Relaxed structures from a DFT study of Al at the coincidence interface of Rh(111) with Al-terminated α-Al2O3(0001)

They can include metastable forms and reference structures, such as a clean host or a free molecule. Learned potentials proposed many of the starting structures, and made any amorphous part.

A periodic cell (AlRh107), relaxed in r2SCAN:
108
Lattice="11.4019 0 0 0 11.4019 0 0 0 11.4019" pbc="T T T"
Rh 3.808 0 0
Al 7.601 -0.001 0
Rh 11.394 0 0
Rh 1.9 1.9 0
Rh 5.707 1.894 -0.001
Rh 9.495 1.893 0
Rh 0.008 3.809 0
Rh 3.792 3.81 0
Rh 7.601 3.792 0
Rh 1.9 5.701 0
Rh 5.701 5.701 0
Rh 9.5 5.7 0
Rh 0.008 7.592 0
Rh 3.792 7.593 0
Rh 7.601 7.609 0
Rh 1.899 9.501 0
Rh 5.707 9.509 0
Rh 9.494 9.508 0.001
Rh 1.899 0 1.9
Rh 5.708 0 1.893
Rh 9.495 0 1.893
Rh 3.803 1.9 1.9
Rh 7.6 1.893 1.893
Rh 11.399 1.901 1.901
Rh 1.9 3.8 1.904
Rh 5.7 3.798 1.9
Rh 9.501 3.797 1.901
Rh 0 5.7 1.904
Rh 3.801 5.7 1.903
Rh 7.601 5.701 1.899
Rh 1.9 7.6 1.904
Rh 5.7 7.604 1.901
Rh 9.502 7.603 1.901
Rh 3.802 9.502 1.901
Rh 7.601 9.508 1.893
Rh 11.399 9.501 1.901
Rh 0.008 0 3.809
Rh 3.792 0 3.809
Rh 7.601 0 3.793
Rh 1.9 1.903 3.801
Rh 5.7 1.9 3.798
Rh 9.501 1.9 3.798
Rh 3.802 3.799 3.799
Rh 7.6 3.809 3.809
Rh 11.399 3.798 3.8
Rh 1.9 5.7 3.803
Rh 5.698 5.701 3.801
Rh 9.504 5.7 3.801
Rh 3.802 7.603 3.799
Rh 7.601 7.592 3.809
Rh 11.4 7.603 3.8
Rh 1.9 9.499 3.801
Rh 5.701 9.501 3.798
Rh 9.501 9.502 3.798
Rh 1.9 0 5.701
Rh 5.701 -0.001 5.701
Rh 9.501 0 5.701
Rh 0 1.903 5.702
Rh 3.8 1.902 5.701
Rh 7.601 1.899 5.701
Rh 1.9 3.802 5.701
Rh 5.698 3.801 5.701
Rh 9.504 3.8 5.701
Rh 0.001 5.7 5.701
Rh 3.799 5.701 5.701
Rh 7.601 5.701 5.701
Rh 1.9 7.6 5.701
Rh 5.698 7.601 5.701
Rh 9.504 7.601 5.701
Rh -0.001 9.499 5.701
Rh 3.8 9.498 5.701
Rh 7.601 9.502 5.701
Rh 0.007 0 7.593
Rh 3.792 -0.001 7.593
Rh 7.601 0 7.609
Rh 1.9 1.903 7.601
Rh 5.7 1.9 7.604
Rh 9.501 1.9 7.604
Rh 3.802 3.799 7.603
Rh 7.6 3.81 7.593
Rh 11.399 3.799 7.603
Rh 1.9 5.701 7.599
Rh 5.698 5.701 7.601
Rh 9.504 5.7 7.602
Rh 3.802 7.603 7.603
Rh 7.601 7.593 7.593
Rh 11.399 7.602 7.603
Rh 1.899 9.498 7.601
Rh 5.701 9.501 7.604
Rh 9.501 9.502 7.604
Rh 1.9 -0.001 9.503
Rh 5.707 -0.001 9.509
Rh 9.494 0 9.509
Rh 3.802 1.9 9.501
Rh 7.6 1.894 9.509
Rh 11.399 1.9 9.501
Rh 1.899 3.801 9.499
Rh 5.7 3.798 9.501
Rh 9.501 3.798 9.502
Rh -0.001 5.701 9.499
Rh 3.799 5.701 9.498
Rh 7.6 5.701 9.503
Rh 1.899 7.601 9.499
Rh 5.7 7.604 9.502
Rh 9.501 7.604 9.502
Rh 3.802 9.5 9.502
Rh 7.601 9.508 9.509
Rh 11.398 9.501 9.502

A periodic cell (AlRh108), relaxed in r2SCAN:
109
Lattice="11.4019 0 0 0 11.4019 0 0 0 11.4019" pbc="T T T"
Al 0.007 1.894 0.01
Rh 2.239 1.891 0.01
Rh 5.707 1.893 0.01
Rh 9.177 1.894 0.01
Rh 3.845 3.845 0.011
Rh 7.569 3.845 0.01
Rh 0.005 4.125 0.01
Rh 1.957 5.731 0.009
Rh 5.707 5.703 0.01
Rh 9.456 5.732 0.011
Rh 0.006 7.594 0.01
Rh 3.816 7.594 0.01
Rh 7.598 7.594 0.01
Rh 1.957 9.456 0.009
Rh 5.707 9.485 0.01
Rh 9.457 9.457 0.011
Rh 0.007 11.064 0.01
Rh 3.845 11.342 0.01
Rh 7.569 11.343 0.009
Rh 1.903 3.79 1.907
Rh 5.707 3.805 1.922
Rh 9.509 3.79 1.909
Rh 3.815 5.702 1.919
Rh 7.598 5.703 1.92
Rh 1.918 7.594 1.922
Rh 5.707 7.593 1.909
Rh 9.496 7.594 1.921
Rh 3.815 9.485 1.919
Rh 7.598 9.485 1.92
Rh 1.903 11.398 1.908
Rh 5.707 11.383 1.922
Rh 9.51 11.397 1.907
Rh 3.845 1.893 1.961
Rh 7.57 1.893 1.962
Rh 0.005 5.731 1.962
Rh 0.005 9.456 1.961
Rh 0.006 1.893 2.242
Rh 1.957 1.892 3.849
Rh 5.707 1.893 3.821
Rh 9.456 1.894 3.848
Rh 0.006 3.845 3.849
Rh 3.816 3.802 3.819
Rh 7.598 3.803 3.82
Rh 1.915 5.702 3.819
Rh 5.707 5.697 3.813
Rh 9.498 5.703 3.82
Rh 0.006 7.593 3.821
Rh 3.81 7.593 3.814
Rh 7.603 7.594 3.814
Rh 1.915 9.485 3.82
Rh 5.707 9.49 3.813
Rh 9.498 9.485 3.819
Rh 0.006 11.343 3.849
Rh 3.815 11.386 3.819
Rh 7.598 11.385 3.82
Rh 0.006 1.893 5.711
Rh 3.816 1.894 5.711
Rh 7.598 1.892 5.711
Rh 1.918 3.804 5.711
Rh 5.707 3.794 5.711
Rh 9.496 3.804 5.711
Rh 0.006 5.703 5.711
Rh 3.81 5.697 5.711
Rh 7.604 5.697 5.711
Rh 1.906 7.593 5.711
Rh 5.707 7.594 5.711
Rh 9.508 7.595 5.711
Rh 0.006 9.485 5.711
Rh 3.81 9.49 5.71
Rh 7.604 9.491 5.711
Rh 1.918 11.383 5.711
Rh 5.707 11.393 5.711
Rh 9.496 11.383 5.711
Rh 1.958 1.892 7.574
Rh 5.707 1.893 7.601
Rh 9.457 1.894 7.573
Rh 0.006 3.845 7.573
Rh 3.816 3.802 7.602
Rh 7.599 3.801 7.602
Rh 1.915 5.702 7.602
Rh 5.707 5.697 7.608
Rh 9.499 5.703 7.602
Rh 0.006 7.594 7.601
Rh 3.811 7.593 7.607
Rh 7.604 7.594 7.608
Rh 1.916 9.485 7.601
Rh 5.707 9.49 7.608
Rh 9.499 9.485 7.602
Rh 0.006 11.343 7.573
Rh 3.816 11.385 7.602
Rh 7.598 11.386 7.603
Rh 0.006 1.893 9.18
Rh 3.844 1.893 9.46
Rh 7.569 1.893 9.461
Rh 1.904 3.79 9.515
Rh 5.707 3.804 9.5
Rh 9.51 3.79 9.513
Rh 0.007 5.732 9.46
Rh 3.816 5.702 9.502
Rh 7.598 5.703 9.503
Rh 1.917 7.594 9.5
Rh 5.707 7.594 9.513
Rh 9.496 7.594 9.5
Rh 0.007 9.456 9.46
Rh 3.815 9.485 9.502
Rh 7.598 9.486 9.503
Rh 1.904 11.398 9.513
Rh 5.707 11.383 9.5
Rh 9.51 11.397 9.515

A periodic cell (Al33O48Rh83), relaxed in r2SCAN with the first 28 atoms held:
164
Lattice="8.0621 4.6547 0 -8.0621 4.6547 0 0 0 24.9" pbc="T T T"
O 1.308 0.843 20.363
O 2.65 3.04 20.363
O 0.077 3.103 20.363
O -2.723 3.17 20.363
O 5.339 3.17 20.363
O -3.954 5.43 20.363
O -1.381 5.367 20.363
O 4.108 5.43 20.363
O 6.681 5.367 20.363
O 1.308 5.498 20.363
O 2.65 7.694 20.363
O 0.077 7.758 20.363
Al -1.342 2.329 20.955
Al -5.374 4.656 20.955
Al 2.689 4.656 20.955
Al -1.342 6.983 20.955
Rh 0.012 1.549 23.277
Rh 2.687 1.564 23.277
Rh -4.019 3.876 23.277
Rh -1.344 3.892 23.277
Rh 1.336 3.872 23.277
Rh 4.043 3.876 23.277
Rh 6.718 3.892 23.277
Rh -2.695 6.2 23.277
Rh 0.012 6.203 23.277
Rh 2.687 6.219 23.277
Rh 5.367 6.2 23.277
Rh 1.336 8.527 23.277
Rh -1.344 0.788 0.544
Rh -5.375 3.116 0.54
Rh -2.677 3.096 0.54
Rh -0.01 3.097 0.542
Rh 2.686 3.115 0.543
Rh -6.708 5.425 0.543
Rh -4.041 5.425 0.543
Rh -1.344 5.443 0.541
Rh 1.353 5.425 0.544
Rh 4.019 5.425 0.539
Rh -2.678 7.752 0.54
Rh -0.011 7.753 0.54
Rh -0.001 0.001 2.709
Rh -4.031 2.327 2.709
Rh -1.345 2.326 2.727
Rh 1.343 2.328 2.716
Rh 4.031 2.326 2.71
Rh -5.372 4.655 2.727
Rh -2.684 4.653 2.715
Rh 0.001 4.656 2.709
Rh 2.686 4.657 2.727
Rh 5.37 4.653 2.715
Rh -1.344 6.982 2.729
Rh 1.343 6.987 2.715
Rh -2.684 1.557 4.922
Rh 0.002 1.553 4.926
Rh 2.684 1.553 4.925
Rh -4.037 3.881 4.922
Rh -1.35 3.882 4.911
Rh 1.344 3.877 4.926
Rh 4.036 3.882 4.911
Rh -2.692 6.211 4.921
Rh -0.003 6.201 4.921
Rh 2.688 6.2 4.921
Rh -1.338 8.535 4.921
Rh 1.343 8.528 4.912
Rh -1.34 0.778 7.128
Rh 1.344 0.782 7.129
Rh -2.688 3.105 7.124
Rh 0.004 3.101 7.129
Rh 2.683 3.101 7.128
Rh 5.375 3.105 7.125
Rh -4.035 5.433 7.128
Rh -1.345 5.431 7.124
Rh 1.343 5.427 7.128
Rh 4.032 5.431 7.123
Rh 0 7.758 7.124
Rh 2.687 7.757 7.123
Rh 0.007 0.015 9.32
Rh -4.032 2.328 9.319
Rh -1.326 2.329 9.299
Al 1.343 2.328 9.316
Rh 4.014 2.326 9.319
Rh 0.008 4.642 9.319
Rh 2.678 4.638 9.298
Rh -5.386 4.67 9.298
Rh -2.687 4.654 9.288
Rh 5.372 4.654 9.287
Rh -1.345 6.982 9.299
Rh 1.343 6.983 9.288
Rh -0.005 1.62 11.455
Rh -6.644 3.845 11.48
Rh -1.413 3.829 11.48
Rh 1.403 3.847 11.454
Rh 6.634 3.835 11.482
Rh -4.025 3.961 11.476
Rh 4.02 3.962 11.48
Rh -5.435 6.169 11.454
Rh -2.61 6.156 11.481
Rh 2.609 6.171 11.475
Rh 5.441 6.158 11.476
Rh 0.002 6.299 11.482
Al 0 0.008 13.421
Al -4.031 2.328 13.419
Al 4.025 2.323 13.419
Al 0.007 4.652 13.42
O 2.566 1.528 13.825
O 0.04 1.67 13.824
O 1.426 3.786 13.825
O -1.459 3.851 13.811
O 6.603 3.851 13.809
O -3.999 3.997 13.811
O 4.064 3.993 13.812
O -2.604 6.12 13.81
O 5.461 6.12 13.811
O 2.57 6.176 13.811
O 0.034 6.322 13.809
O 1.427 8.448 13.812
Al -1.341 2.328 14.791
Al -5.375 4.657 14.791
Al 2.687 4.653 14.791
Al -1.343 6.982 14.788
Al -2.687 4.655 15.048
Al 5.375 4.655 15.048
Al 1.345 6.983 15.048
Al 1.344 2.328 15.054
O -1.338 0.873 15.978
O -2.606 3.05 15.975
O -0.089 3.06 15.984
O -5.368 3.2 15.975
O 2.694 3.204 15.985
O -6.635 5.376 15.984
O -4.116 5.387 15.978
O 1.425 5.379 15.978
O 3.945 5.388 15.975
O -1.337 5.529 15.975
O -2.605 7.705 15.975
O -0.087 7.715 15.975
Al 0 0 16.915
Al -4.03 2.328 16.913
Al 4.033 2.328 16.915
Al 0.001 4.657 16.915
Al -1.342 2.329 17.394
Al -5.375 4.656 17.394
Al 2.688 4.654 17.394
Al -1.343 6.983 17.393
O 0.02 1.445 18.187
O 2.772 1.623 18.187
O -4.011 3.773 18.185
O 4.053 3.773 18.186
O 1.242 3.917 18.187
O 6.802 3.95 18.185
O -1.261 3.951 18.186
O 0.02 6.101 18.185
O -2.788 6.244 18.185
O 5.274 6.244 18.185
O 2.772 6.277 18.185
O 1.242 8.57 18.186
Al 1.345 2.329 19.243
Al -2.686 4.656 19.242
Al 5.376 4.656 19.242
Al 1.345 6.983 19.242
Al 0.001 0.001 19.493
Al -4.03 2.328 19.493
Al 4.032 2.328 19.494
Al 0.001 4.656 19.494

A periodic cell (Al33O48Rh83), relaxed in r2SCAN with the first 28 atoms held:
164
Lattice="8.0621 4.6547 0 -8.0621 4.6547 0 0 0 24.9" pbc="T T T"
O 1.308 0.843 20.363
O 2.65 3.04 20.363
O 0.077 3.103 20.363
O -2.723 3.17 20.363
O 5.339 3.17 20.363
O -3.954 5.43 20.363
O -1.381 5.367 20.363
O 4.108 5.43 20.363
O 6.681 5.367 20.363
O 1.308 5.498 20.363
O 2.65 7.694 20.363
O 0.077 7.758 20.363
Al -1.342 2.329 20.955
Al -5.374 4.656 20.955
Al 2.689 4.656 20.955
Al -1.342 6.983 20.955
Rh 0.012 1.549 23.277
Rh 2.687 1.564 23.277
Rh -4.019 3.876 23.277
Rh -1.344 3.892 23.277
Rh 1.336 3.872 23.277
Rh 4.043 3.876 23.277
Rh 6.718 3.892 23.277
Rh -2.695 6.2 23.277
Rh 0.012 6.203 23.277
Rh 2.687 6.219 23.277
Rh 5.367 6.2 23.277
Rh 1.336 8.527 23.277
Rh -1.343 0.79 0.542
Rh -5.373 3.117 0.54
Rh -2.676 3.095 0.542
Rh -0.013 3.098 0.541
Rh 2.688 3.117 0.54
Rh -6.707 5.422 0.543
Rh -4.043 5.425 0.539
Rh -1.343 5.445 0.544
Rh 1.354 5.422 0.54
Rh 4.018 5.425 0.543
Rh -2.677 7.75 0.54
Rh -0.013 7.753 0.539
Rh 0.001 0.001 2.709
Rh -4.031 2.327 2.709
Rh -1.343 2.328 2.736
Rh 1.344 2.326 2.706
Rh 4.031 2.328 2.71
Rh -5.371 4.653 2.736
Rh -2.687 4.656 2.706
Rh -0.001 4.655 2.709
Rh 2.684 4.653 2.736
Rh 5.373 4.655 2.707
Rh -1.344 6.987 2.736
Rh 1.343 6.982 2.706
Rh -2.685 1.553 4.925
Rh -0.002 1.554 4.925
Rh 2.682 1.556 4.921
Rh -4.036 3.881 4.912
Rh -1.345 3.877 4.924
Rh 1.348 3.882 4.912
Rh 4.037 3.88 4.921
Rh -2.69 6.201 4.922
Rh 0.002 6.2 4.92
Rh 2.69 6.212 4.92
Rh -1.344 8.528 4.912
Rh 1.337 8.535 4.921
Rh -1.343 0.783 7.128
Rh 1.341 0.777 7.128
Rh -5.375 3.106 7.124
Rh -2.682 3.1 7.128
Rh -0.006 3.101 7.127
Rh 2.689 3.106 7.123
Rh -4.035 5.431 7.123
Rh -1.343 5.428 7.128
Rh 1.346 5.43 7.124
Rh 4.032 5.433 7.128
Rh -2.686 7.755 7.124
Rh -0.003 7.756 7.123
Rh -0.008 0.015 9.32
Rh -4.015 2.327 9.32
Al -1.344 2.328 9.321
Rh 1.324 2.327 9.286
Rh 4.03 2.328 9.319
Rh -2.679 4.639 9.286
Rh -0.01 4.641 9.32
Rh -5.374 4.654 9.301
Rh 2.684 4.654 9.3
Rh 5.384 4.671 9.287
Rh -1.345 6.985 9.301
Rh 1.343 6.982 9.285
Rh 0.006 1.617 11.451
Rh -6.639 3.832 11.481
Rh 1.407 3.827 11.48
Rh 6.639 3.848 11.48
Rh -1.406 3.852 11.451
Rh -4.021 3.96 11.48
Rh 4.025 3.961 11.476
Rh -5.446 6.16 11.476
Rh -2.615 6.168 11.476
Rh 2.605 6.159 11.481
Rh 5.426 6.167 11.452
Rh -0.002 6.299 11.481
Al 0.002 0.01 13.421
Al 4.031 2.328 13.418
Al -0.009 4.652 13.42
Al 4.039 6.977 13.421
O 2.569 1.523 13.81
O 0.029 1.672 13.826
O -1.462 3.845 13.826
O 1.425 3.794 13.811
O 6.604 3.852 13.809
O -3.997 3.993 13.81
O 4.065 3.997 13.81
O -2.602 6.119 13.811
O 5.465 6.122 13.825
O 2.572 6.178 13.809
O 0.033 6.321 13.81
O 1.427 8.448 13.81
Al -1.343 2.328 14.8
Al -5.373 4.655 14.788
Al 2.687 4.655 14.788
Al -1.343 6.984 14.788
Al 1.341 2.327 15.049
Al -2.684 4.653 15.05
Al 5.376 4.658 15.049
Al 1.344 6.982 15.046
O -1.338 0.873 15.985
O -2.606 3.052 15.986
O -0.085 3.06 15.986
O -5.368 3.2 15.975
O 2.693 3.2 15.975
O -6.635 5.376 15.978
O -4.117 5.387 15.975
O 1.425 5.378 15.975
O 3.942 5.387 15.978
O -1.337 5.531 15.978
O -2.606 7.706 15.975
O -0.086 7.715 15.975
Al 0.001 0 16.915
Al -4.031 2.328 16.915
Al 4.032 2.328 16.913
Al 0.001 4.656 16.915
Al -1.343 2.328 17.398
Al -5.374 4.656 17.393
Al 2.689 4.656 17.393
Al -1.343 6.982 17.393
O 0.021 1.445 18.188
O 2.771 1.623 18.185
O -4.012 3.773 18.186
O 4.052 3.773 18.184
O 1.244 3.918 18.186
O 6.803 3.948 18.186
O -1.26 3.951 18.188
O 0.021 6.101 18.185
O -2.789 6.244 18.184
O 5.273 6.243 18.188
O 2.771 6.277 18.185
O 1.243 8.571 18.185
Al 1.345 2.329 19.242
Al -2.687 4.656 19.242
Al 5.376 4.655 19.242
Al 1.345 6.983 19.242
Al 0.001 0.001 19.493
Al -4.03 2.328 19.494
Al 4.032 2.328 19.493
Al 0.001 4.656 19.494

A periodic cell (Al33O48Rh83), relaxed in r2SCAN with the first 28 atoms held:
164
Lattice="8.0621 4.6547 0 -8.0621 4.6547 0 0 0 24.9" pbc="T T T"
O 1.308 0.843 20.363
O 2.65 3.04 20.363
O 0.077 3.103 20.363
O -2.723 3.17 20.363
O 5.339 3.17 20.363
O -3.954 5.43 20.363
O -1.381 5.367 20.363
O 4.108 5.43 20.363
O 6.681 5.367 20.363
O 1.308 5.498 20.363
O 2.65 7.694 20.363
O 0.077 7.758 20.363
Al -1.342 2.329 20.955
Al -5.374 4.656 20.955
Al 2.689 4.656 20.955
Al -1.342 6.983 20.955
Rh 0.012 1.549 23.277
Rh 2.687 1.564 23.277
Rh -4.019 3.876 23.277
Rh -1.344 3.892 23.277
Rh 1.336 3.872 23.277
Rh 4.043 3.876 23.277
Rh 6.718 3.892 23.277
Rh -2.695 6.2 23.277
Rh 0.012 6.203 23.277
Rh 2.687 6.219 23.277
Rh 5.367 6.2 23.277
Rh 1.336 8.527 23.277
Rh -1.337 0.786 0.541
Rh -5.368 3.113 0.542
Rh -2.673 3.093 0.539
Rh -0.007 3.096 0.542
Rh 2.693 3.114 0.542
Rh -6.704 5.42 0.542
Rh -4.037 5.423 0.542
Rh -1.338 5.44 0.542
Rh 1.358 5.42 0.542
Rh 4.024 5.424 0.539
Rh -2.673 7.748 0.542
Rh -0.007 7.752 0.542
Rh -4.021 2.323 2.714
Rh -1.336 2.323 2.731
Rh 1.352 2.324 2.709
Rh -8.052 4.65 2.716
Rh -5.365 4.65 2.729
Rh -2.678 4.653 2.711
Rh 0.009 4.65 2.713
Rh 2.695 4.65 2.732
Rh 5.384 4.652 2.71
Rh -4.022 6.979 2.713
Rh -1.334 6.979 2.729
Rh 1.353 6.978 2.708
Rh -2.675 1.546 4.928
Rh 0.014 1.544 4.92
Rh -6.702 3.871 4.928
Rh -4.017 3.873 4.918
Rh -1.331 3.874 4.919
Rh 1.353 3.871 4.927
Rh 4.043 3.873 4.919
Rh -5.362 6.201 4.919
Rh -2.674 6.203 4.927
Rh 0.013 6.199 4.919
Rh 2.699 6.2 4.919
Rh -1.329 8.528 4.92
Rh -1.328 0.769 7.122
Rh -5.362 3.099 7.113
Rh -2.672 3.094 7.125
Rh 0.02 3.1 7.11
Rh 2.712 3.097 7.125
Rh -6.704 5.427 7.126
Rh -4.018 5.419 7.126
Rh -1.324 5.418 7.126
Rh 1.364 5.427 7.126
Rh 4.047 5.425 7.125
Rh -2.672 7.743 7.11
Rh 0.009 7.751 7.125
Rh -4 2.312 9.34
Rh -1.344 2.308 9.308
Rh 1.359 2.324 9.284
Rh -8.044 4.647 9.32
Rh -5.358 4.643 9.297
Rh -2.667 4.644 9.29
Rh 0.022 4.639 9.322
Rh 2.707 4.646 9.301
Rh 5.394 4.667 9.294
Rh -4.005 6.973 9.322
Rh -1.332 6.972 9.297
Rh 1.364 6.977 9.283
Rh 0.019 1.602 11.465
Rh -6.627 3.826 11.475
Rh -1.406 3.82 11.478
Rh 1.431 3.826 11.476
Rh -3.99 3.892 11.494
Rh 4.057 3.964 11.475
Rh -5.412 6.152 11.486
Rh -2.599 6.157 11.476
Rh 2.697 6.169 11.492
Rh 0.033 6.268 11.485
Rh -1.379 8.495 11.462
Al 5.511 6.123 11.635
Al 4.033 2.33 13.407
Al -8.047 4.646 13.402
Al 0.007 4.661 13.408
Al -4.101 2.374 13.549
O 5.448 6.156 13.669
O 2.571 1.538 13.83
O 0.03 1.659 13.815
O 1.42 3.788 13.829
O -1.457 3.862 13.81
O 6.605 3.867 13.826
O -3.998 4.042 13.831
O 4.066 3.999 13.819
O -2.601 6.132 13.824
O 2.535 6.16 13.832
O 0.029 6.325 13.829
O 1.436 8.445 13.834
Al -1.349 2.332 14.767
Al 2.68 4.644 14.8
Al -5.384 4.677 14.809
Al -1.345 6.99 14.795
Al 5.372 4.64 15.045
Al 1.335 2.332 15.052
Al -2.686 4.674 15.053
Al 1.329 6.981 15.066
O -2.625 3.042 15.941
O 3.954 5.406 15.947
O -1.354 0.88 15.952
O -0.102 3.059 15.979
O -5.367 3.199 15.973
O 2.689 3.207 15.991
O -6.643 5.384 15.988
O -4.122 5.391 15.995
O 1.426 5.376 15.996
O -1.34 5.533 15.986
O -2.609 7.707 15.983
O -0.093 7.717 15.989
Al -0.007 0.005 16.915
Al -4.033 2.329 16.921
Al 4.029 2.332 16.923
Al -0.006 4.655 16.92
Al -1.343 2.33 17.386
Al -5.375 4.661 17.405
Al 2.675 4.653 17.403
Al -1.345 6.983 17.4
O 0.015 1.445 18.18
O 2.769 1.627 18.192
O -4.011 3.772 18.184
O 4.049 3.78 18.184
O -1.268 3.95 18.18
O 1.233 3.913 18.19
O 6.799 3.954 18.183
O 0.018 6.1 18.19
O -2.791 6.247 18.19
O 5.273 6.246 18.177
O 2.772 6.276 18.184
O 1.241 8.571 18.185
Al 1.343 2.328 19.248
Al -2.687 4.657 19.247
Al 5.375 4.657 19.245
Al 1.344 6.984 19.246
Al 0 0.001 19.495
Al -4.03 2.329 19.498
Al 4.032 2.329 19.499
Al 0 4.656 19.498

A periodic cell (Al33O48Rh83), relaxed in r2SCAN with the first 28 atoms held:
164
Lattice="8.0621 4.6547 0 -8.0621 4.6547 0 0 0 24.9" pbc="T T T"
O 1.308 0.843 20.363
O 2.65 3.04 20.363
O 0.077 3.103 20.363
O -2.723 3.17 20.363
O 5.339 3.17 20.363
O -3.954 5.43 20.363
O -1.381 5.367 20.363
O 4.108 5.43 20.363
O 6.681 5.367 20.363
O 1.308 5.498 20.363
O 2.65 7.694 20.363
O 0.077 7.758 20.363
Al -1.342 2.329 20.955
Al -5.374 4.656 20.955
Al 2.689 4.656 20.955
Al -1.342 6.983 20.955
Rh 0.012 1.549 23.277
Rh 2.687 1.564 23.277
Rh -4.019 3.876 23.277
Rh -1.344 3.892 23.277
Rh 1.336 3.872 23.277
Rh 4.043 3.876 23.277
Rh 6.718 3.892 23.277
Rh -2.695 6.2 23.277
Rh 0.012 6.203 23.277
Rh 2.687 6.219 23.277
Rh 5.367 6.2 23.277
Rh 1.336 8.527 23.277
Rh -1.341 0.788 0.543
Rh -5.372 3.115 0.544
Rh -2.678 3.095 0.54
Rh -0.012 3.1 0.543
Rh 2.689 3.115 0.541
Rh -6.71 5.422 0.542
Rh -4.043 5.427 0.54
Rh -1.342 5.443 0.541
Rh 1.353 5.422 0.541
Rh 4.019 5.427 0.54
Rh -2.679 7.75 0.544
Rh -0.012 7.755 0.542
Rh 0 0 2.717
Rh -4.027 2.325 2.718
Rh -1.343 2.329 2.727
Rh 1.342 2.329 2.707
Rh 4.027 2.325 2.718
Rh -5.374 4.654 2.727
Rh -2.688 4.655 2.707
Rh 0 4.659 2.718
Rh 2.687 4.655 2.73
Rh 5.374 4.654 2.707
Rh -1.345 6.983 2.728
Rh 1.344 6.983 2.707
Rh 0 1.55 4.923
Rh -2.692 1.554 4.915
Rh 2.691 1.554 4.914
Rh -6.72 3.88 4.924
Rh -4.035 3.884 4.921
Rh -1.347 3.873 4.921
Rh 1.345 3.873 4.922
Rh 4.035 3.884 4.922
Rh 6.719 3.88 4.924
Rh -2.681 6.207 4.922
Rh 0 6.201 4.914
Rh 2.68 6.207 4.922
Rh -1.334 0.771 7.13
Rh 1.335 0.771 7.13
Rh -5.378 3.107 7.127
Rh -2.689 3.102 7.125
Rh -0.001 3.099 7.126
Rh 2.69 3.103 7.126
Rh 5.38 3.105 7.127
Rh -4.033 5.433 7.125
Rh -1.341 5.431 7.125
Rh 1.343 5.429 7.126
Rh 4.03 5.433 7.125
Rh -0.001 7.769 7.13
Rh -4.03 2.327 9.319
Rh -1.336 2.314 9.298
Rh 1.333 2.314 9.285
Rh 4.029 2.326 9.319
Rh -5.392 4.654 9.298
Rh -2.688 4.655 9.284
Rh 0 4.657 9.319
Rh 2.687 4.655 9.298
Rh 5.39 4.653 9.286
Rh -1.336 6.997 9.298
Rh 1.336 6.996 9.285
Al 0 0 9.414
Rh 2.607 1.506 11.48
Rh 0 1.65 11.483
Rh -1.419 3.842 11.475
Rh 1.416 3.839 11.476
Rh 6.631 3.83 11.484
Rh -4.027 3.96 11.475
Rh 4.028 3.961 11.476
Rh -2.621 6.161 11.475
Rh 2.615 6.162 11.476
Rh 5.451 6.16 11.481
Rh -0.001 6.296 11.481
Rh 1.427 8.483 11.483
Al 0.001 0.001 13.422
Al -4.031 2.329 13.416
Al 4.032 2.327 13.416
Al 0 4.655 13.416
O 2.57 1.523 13.814
O 0.033 1.666 13.814
O 1.427 3.792 13.816
O -1.46 3.851 13.816
O 6.604 3.851 13.813
O -3.997 3.995 13.816
O 4.065 3.995 13.815
O -2.604 6.12 13.816
O 5.459 6.12 13.813
O 2.571 6.178 13.815
O 0.034 6.322 13.813
O 1.426 8.448 13.815
Al -1.343 2.328 14.791
Al -5.374 4.655 14.791
Al 2.688 4.655 14.791
Al -1.343 6.982 14.791
Al -2.687 4.655 15.05
Al 5.375 4.655 15.05
Al 1.344 2.329 15.05
Al 1.345 6.982 15.05
O -1.338 0.873 15.978
O -2.605 3.05 15.979
O -0.087 3.059 15.979
O -5.369 3.202 15.979
O 2.694 3.201 15.979
O -6.637 5.378 15.978
O -4.118 5.387 15.979
O 1.426 5.378 15.979
O 3.944 5.388 15.978
O -1.337 5.529 15.979
O -2.604 7.705 15.978
O -0.086 7.715 15.978
Al 0.001 0.001 16.915
Al -4.03 2.328 16.915
Al 4.032 2.328 16.915
Al 0.001 4.655 16.915
Al -1.343 2.329 17.395
Al -5.373 4.656 17.395
Al 2.688 4.655 17.395
Al -1.343 6.983 17.395
O 0.02 1.446 18.186
O 2.771 1.623 18.186
O -4.011 3.773 18.186
O 4.052 3.773 18.186
O 1.242 3.917 18.186
O -1.26 3.95 18.186
O 6.802 3.95 18.186
O 0.02 6.1 18.186
O -2.789 6.244 18.186
O 5.273 6.244 18.186
O 2.771 6.277 18.186
O 1.242 8.571 18.186
Al 1.345 2.329 19.243
Al -2.686 4.656 19.243
Al 5.376 4.656 19.243
Al 1.345 6.983 19.243
Al 0.001 0.001 19.494
Al -4.03 2.328 19.494
Al 4.032 2.328 19.494
Al 0.001 4.656 19.494
